Relaxed crystal structures

Ti3SnO8 (P2), relaxed in r2SCAN+rVV10:
{"group": "P2", "cell": {"a": 4.59, "b": 5.572, "c": 4.961, "beta": 90.51}, "sites": [["Ti", "1a", 0, 0, 0], ["Ti", "1b", 0, 0.6577, 0.5], ["Ti", "1c", 0.5, 0.5133, 0], ["Sn", "1d", 0.5, 0.1575, 0.5], ["O", "2e", 0.2194, 0.9293, 0.6775], ["O", "2e", 0.2327, 0.7066, 0.1753], ["O", "2e", 0.2648, 0.2104, 0.155], ["O", "2e", 0.2688, 0.4449, 0.6742]]}

TiSnMoO7 (P21/m), relaxed in r2SCAN+rVV10:
{"group": "P2_1/m", "cell": {"a": 3.896, "b": 3.794, "c": 16.838, "beta": 95.52}, "sites": [["Ti", "2e", 0.0507, 0.25, 0.0699], ["Sn", "2e", 0.5939, 0.25, 0.2194], ["Mo", "2e", 0.758, 0.75, 0.3834], ["O", "2e", 0.0167, 0.75, 0.0471], ["O", "2e", 0.54, 0.25, 0.094], ["O", "2e", 0.0816, 0.25, 0.1885], ["O", "2e", 0.6177, 0.75, 0.2538], ["O", "2e", 0.6782, 0.25, 0.3521], ["O", "2e", 0.1969, 0.75, 0.3735], ["O", "2e", 0.7395, 0.75, 0.4826]]}

TiSnMoO7 (P21/c), relaxed in r2SCAN+rVV10:
{"group": "P2_1/a", "cell": {"a": 5.55, "b": 4.688, "c": 17.727, "beta": 91.18}, "sites": [["Ti", "4e", 0.8795, 0.007, 0.0702], ["Sn", "4e", 0.5589, 0.0054, 0.2146], ["Mo", "4e", 0.2326, -0.0103, 0.3717], ["O", "4e", 0.6387, 0.691, 0.0276], ["O", "4e", 0.0785, 0.2991, 0.1106], ["O", "4e", 0.3557, 0.6836, 0.1687], ["O", "4e", 0.7663, 0.3181, 0.262], ["O", "4e", 0.0412, 0.71, 0.3188], ["O", "4e", 0.4939, 0.2758, 0.3951], ["O", "4e", 0.2935, 0.8056, 0.4508]]}

Sn2MoO7 (P21/c), relaxed in r2SCAN+rVV10:
{"group": "P2_1/a", "cell": {"a": 5.631, "b": 4.742, "c": 18.021, "beta": 91.73}, "sites": [["Sn", "4e", 0.8501, -0.0014, 0.0741], ["Sn", "4e", 0.5488, 0.0053, 0.222], ["Mo", "4e", 0.2213, -0.0077, 0.3743], ["O", "4e", 0.6397, 0.6901, 0.0289], ["O", "4e", 0.0601, 0.3095, 0.1187], ["O", "4e", 0.3386, 0.6899, 0.1776], ["O", "4e", 0.759, 0.3171, 0.2675], ["O", "4e", 0.0337, 0.7103, 0.3236], ["O", "4e", 0.4865, 0.2778, 0.397], ["O", "4e", 0.2896, 0.8164, 0.4527]]}

TiSnWO7 (P21/c), relaxed in r2SCAN+rVV10:
{"group": "P2_1/a", "cell": {"a": 5.534, "b": 4.676, "c": 17.796, "beta": 91.27}, "sites": [["Ti", "4e", 0.8784, 0.0074, 0.0698], ["Sn", "4e", 0.5602, 0.0046, 0.2142], ["W", "4e", 0.2506, -0.009, 0.372], ["O", "4e", 0.6391, 0.6913, 0.0275], ["O", "4e", 0.0781, 0.3, 0.1103], ["O", "4e", 0.357, 0.6829, 0.1684], ["O", "4e", 0.7656, 0.3201, 0.2613], ["O", "4e", 0.0384, 0.7126, 0.3187], ["O", "4e", 0.4989, 0.2729, 0.3941], ["O", "4e", 0.2914, 0.7943, 0.4511]]}

TiSnWO7 (P21/c), relaxed in r2SCAN+rVV10:
{"group": "P2_1/a", "cell": {"a": 5.584, "b": 4.606, "c": 17.68, "beta": 86.33}, "sites": [["Ti", "4e", 0.8039, -0.0019, 0.0681], ["Sn", "4e", 0.1238, 0.0058, 0.212], ["W", "4e", 0.7693, -0.0065, 0.3705], ["O", "4e", 0.6152, 0.7256, 0.0222], ["O", "4e", 0.5886, 0.2591, 0.114], ["O", "4e", 0.3589, 0.7249, 0.1605], ["O", "4e", 0.3338, 0.2861, 0.2639], ["O", "4e", 0.5607, 0.7316, 0.3139], ["O", "4e", 0.024, 0.2566, 0.3964], ["O", "4e", 0.7818, 0.7787, 0.4478]]}

Ti2Sn2WMoO14 (P-1), relaxed in r2SCAN+rVV10:
{"group": "P-1", "cell": {"a": 5.576, "b": 4.643, "c": 17.903, "alpha": 89.97, "beta": 99.78, "gamma": 90.29}, "sites": [["Ti", "2i", 0.8531, 0.005, 0.0673], ["Ti", "2i", 0.3534, 0.4977, 0.0673], ["Sn", "2i", 0.2747, 0.0053, 0.2123], ["Sn", "2i", 0.7759, 0.4934, 0.2121], ["W", "2i", 0.6826, 0.9815, 0.3697], ["Mo", "2i", 0.1855, 0.4978, 0.3723], ["O", "2i", 0.6297, 0.7291, 0.0233], ["O", "2i", 0.1296, 0.7704, 0.0233], ["O", "2i", 0.6752, 0.2673, 0.1121], ["O", "2i", 0.1755, 0.2319, 0.1122], ["O", "2i", 0.4628, 0.6986, 0.1637], ["O", "2i", 0.962, 0.8016, 0.1636], ["O", "2i", 0.0914, 0.3107, 0.2616], ["O", "2i", 0.5899, 0.1919, 0.262], ["O", "2i", 0.8589, 0.7198, 0.3158], ["O", "2i", 0.363, 0.7809, 0.3164], ["O", "2i", 0.442, 0.2654, 0.3958], ["O", "2i", 0.9382, 0.2327, 0.3947], ["O", "2i", 0.6888, 0.7874, 0.4503], ["O", "2i", 0.188, 0.7104, 0.4477]]}

Ti3Sn2W2O16 (Aea2), relaxed in r2SCAN+rVV10:
{"group": "Aea2", "cell": {"a": 4.621, "b": 40.251, "c": 5.563}, "sites": [["Ti", "4a", 0, 0, 0.183], ["Ti", "8b", 0.0026, 0.0596, 0.8213], ["Sn", "8b", 0.0062, 0.1232, 0.1642], ["W", "8b", 0.991, 0.1932, 0.48], ["O", "8b", 0.2701, 0.02, 0.387], ["O", "8b", 0.7273, 0.04, 0.6223], ["O", "8b", 0.2667, 0.0794, 0.6182], ["O", "8b", 0.6998, 0.1018, 0.3785], ["O", "8b", 0.3091, 0.1451, 0.9525], ["O", "8b", 0.7219, 0.1689, 0.6953], ["O", "8b", 0.2632, 0.2038, 0.2261], ["O", "8b", 0.7814, 0.2275, 0.4516]]}

Ti6Sn4W3MoO32 (P1), relaxed in r2SCAN:
{"group": "P1", "cell": {"a": 5.58, "b": 4.639, "c": 20.511, "alpha": 89.95, "beta": 97.25, "gamma": 90.14}, "sites": [["Ti", "1a", 0.183, 0, 0], ["Ti", "1a", 0.6828, 0.4998, 0.0001], ["Ti", "1a", 0.8747, 0.0033, 0.118], ["Ti", "1a", 0.3745, 0.4981, 0.1181], ["Ti", "1a", 0.7653, 0.9987, 0.8822], ["Ti", "1a", 0.2652, 0.504, 0.8821], ["Sn", "1a", 0.2752, 0.0053, 0.2442], ["Sn", "1a", 0.7763, 0.4927, 0.244], ["Sn", "1a", 0.0496, 0.9944, 0.756], ["Sn", "1a", 0.5497, 0.5073, 0.7561], ["W", "1a", 0.66, 0.9816, 0.3813], ["Mo", "1a", 0.1619, 0.4983, 0.3834], ["W", "1a", 0.3023, 0.0086, 0.6174], ["W", "1a", 0.8018, 0.4915, 0.6174], ["O", "1a", 0.4037, 0.271, 0.0395], ["O", "1a", 0.9038, 0.2299, 0.0395], ["O", "1a", 0.3669, 0.7301, 0.9604], ["O", "1a", 0.8668, 0.7711, 0.9605], ["O", "1a", 0.6591, 0.7272, 0.0791], ["O", "1a", 0.1591, 0.773, 0.0791], ["O", "1a", 0.5855, 0.2734, 0.9208], ["O", "1a", 0.0854, 0.2274, 0.9207], ["O", "1a", 0.6909, 0.2668, 0.157], ["O", "1a", 0.1911, 0.2324, 0.157], ["O", "1a", 0.5455, 0.7335, 0.843], ["O", "1a", 0.0454, 0.7676, 0.8429], ["O", "1a", 0.4708, 0.699, 0.2017], ["O", "1a", 0.9702, 0.8007, 0.2016], ["O", "1a", 0.2832, 0.302, 0.7982], ["O", "1a", 0.7832, 0.1993, 0.7981], ["O", "1a", 0.0841, 0.3097, 0.2869], ["O", "1a", 0.5824, 0.1921, 0.2873], ["O", "1a", 0.8179, 0.6908, 0.7129], ["O", "1a", 0.3177, 0.8105, 0.7129], ["O", "1a", 0.8439, 0.7196, 0.3342], ["O", "1a", 0.3479, 0.7804, 0.3349], ["O", "1a", 0.5365, 0.2807, 0.6651], ["O", "1a", 0.0365, 0.2204, 0.6649], ["O", "1a", 0.4142, 0.264, 0.4039], ["O", "1a", 0.9114, 0.2328, 0.4027], ["O", "1a", 0.0385, 0.7354, 0.5967], ["O", "1a", 0.5384, 0.7653, 0.5969], ["O", "1a", 0.6567, 0.7873, 0.4511], ["O", "1a", 0.1559, 0.7084, 0.4492], ["O", "1a", 0.2405, 0.2115, 0.5487], ["O", "1a", 0.7398, 0.2888, 0.5488]]}

Ti6Sn4W3MoO32 (P1), relaxed in r2SCAN+rVV10:
{"group": "P1", "cell": {"a": 5.566, "b": 4.621, "c": 20.298, "alpha": 89.96, "beta": 97.77, "gamma": 90.12}, "sites": [["Ti", "1a", 0.183, 0, 0], ["Ti", "1a", 0.6828, 0.4999, 0.0001], ["Ti", "1a", 0.8799, 0.0032, 0.1192], ["Ti", "1a", 0.3797, 0.4982, 0.1193], ["Ti", "1a", 0.7625, 0.9986, 0.8809], ["Ti", "1a", 0.2623, 0.5037, 0.8808], ["Sn", "1a", 0.2847, 0.0053, 0.2468], ["Sn", "1a", 0.7858, 0.4929, 0.2465], ["Sn", "1a", 0.0426, 0.9943, 0.7535], ["Sn", "1a", 0.5427, 0.5069, 0.7535], ["W", "1a", 0.6731, 0.9811, 0.3852], ["Mo", "1a", 0.1748, 0.4986, 0.3874], ["W", "1a", 0.29, 0.0089, 0.6134], ["W", "1a", 0.7896, 0.4909, 0.6134], ["O", "1a", 0.4065, 0.2706, 0.0399], ["O", "1a", 0.9067, 0.2303, 0.0399], ["O", "1a", 0.367, 0.7304, 0.9599], ["O", "1a", 0.8669, 0.7705, 0.96], ["O", "1a", 0.6615, 0.7275, 0.0799], ["O", "1a", 0.1615, 0.7728, 0.0799], ["O", "1a", 0.5826, 0.2731, 0.9199], ["O", "1a", 0.0825, 0.2276, 0.9199], ["O", "1a", 0.6961, 0.2665, 0.1587], ["O", "1a", 0.1963, 0.2331, 0.1588], ["O", "1a", 0.5398, 0.7339, 0.8412], ["O", "1a", 0.0397, 0.7668, 0.8411], ["O", "1a", 0.4791, 0.7003, 0.2036], ["O", "1a", 0.9785, 0.7997, 0.2035], ["O", "1a", 0.278, 0.3007, 0.7962], ["O", "1a", 0.7779, 0.2002, 0.7961], ["O", "1a", 0.095, 0.3089, 0.2902], ["O", "1a", 0.5933, 0.1934, 0.2905], ["O", "1a", 0.8091, 0.6915, 0.7095], ["O", "1a", 0.3089, 0.8092, 0.7096], ["O", "1a", 0.8587, 0.7221, 0.3372], ["O", "1a", 0.3623, 0.7784, 0.3379], ["O", "1a", 0.5285, 0.2784, 0.662], ["O", "1a", 0.0285, 0.2221, 0.6619], ["O", "1a", 0.4278, 0.2619, 0.4083], ["O", "1a", 0.9246, 0.2356, 0.4073], ["O", "1a", 0.025, 0.7369, 0.5921], ["O", "1a", 0.5246, 0.763, 0.5923], ["O", "1a", 0.6743, 0.7812, 0.4553], ["O", "1a", 0.1734, 0.7154, 0.4533], ["O", "1a", 0.2274, 0.2174, 0.5446], ["O", "1a", 0.7268, 0.2816, 0.5448]]}

Ti6Sn4W3MoO32 (P1), relaxed in r2SCAN+rVV10:
{"group": "P1", "cell": {"a": 5.498, "b": 4.765, "c": 19.917, "alpha": 90, "beta": 96.38, "gamma": 90.01}, "sites": [["Sn", "1a", 0, 0, 0], ["Sn", "1a", 0.5035, 0.4997, 0.0004], ["Sn", "1a", 0.6261, -0.0133, 0.439], ["Sn", "1a", 0.128, 0.4808, 0.4386], ["W", "1a", 0.7189, -0.0053, 0.137], ["Ti", "1a", 0.2025, 0.498, 0.13], ["Ti", "1a", 0.926, -0.0147, 0.3087], ["W", "1a", 0.4096, 0.4889, 0.3018], ["Ti", "1a", 0.3362, -0.0117, 0.5674], ["Ti", "1a", 0.8419, 0.4787, 0.5664], ["Mo", "1a", 0.0894, -0.01, 0.6995], ["Ti", "1a", 0.5708, 0.4862, 0.6908], ["Ti", "1a", 0.3015, -0.0033, 0.8709], ["W", "1a", 0.7846, 0.4944, 0.8633], ["O", "1a", 0.2051, 0.3368, 0.0386], ["O", "1a", 0.703, 0.1615, 0.0386], ["O", "1a", 0.5333, 0.6938, 0.0947], ["O", "1a", 0.02, 0.8098, 0.0943], ["O", "1a", 0.9564, 0.2924, 0.1524], ["O", "1a", 0.4654, 0.1974, 0.153], ["O", "1a", 0.8118, 0.8418, 0.2185], ["O", "1a", 0.3157, 0.6411, 0.2201], ["O", "1a", 0.6621, 0.2855, 0.2854], ["O", "1a", 0.1711, 0.1913, 0.286], ["O", "1a", 0.1086, 0.6737, 0.3447], ["O", "1a", 0.5947, 0.7885, 0.3445], ["O", "1a", 0.4245, 0.3194, 0.3996], ["O", "1a", 0.9224, 0.1472, 0.3993], ["O", "1a", 0.8328, 0.6542, 0.4777], ["O", "1a", 0.3337, 0.8114, 0.4786], ["O", "1a", 0.1427, 0.2931, 0.532], ["O", "1a", 0.6443, 0.1747, 0.5326], ["O", "1a", 0.5859, 0.6594, 0.6029], ["O", "1a", 0.0817, 0.8044, 0.601], ["O", "1a", 0.9136, 0.2898, 0.6553], ["O", "1a", 0.3992, 0.1704, 0.6552], ["O", "1a", 0.3279, 0.6901, 0.7153], ["O", "1a", 0.8398, 0.7912, 0.716], ["O", "1a", 0.1867, 0.1408, 0.7801], ["O", "1a", 0.6914, 0.3449, 0.7816], ["O", "1a", 0.0383, 0.6976, 0.8474], ["O", "1a", 0.5472, 0.7935, 0.8479], ["O", "1a", 0.4831, 0.3105, 0.906], ["O", "1a", 0.9697, 0.1936, 0.9055], ["O", "1a", 0.8002, 0.6619, 0.9616], ["O", "1a", 0.2985, 0.837, 0.9618]]}
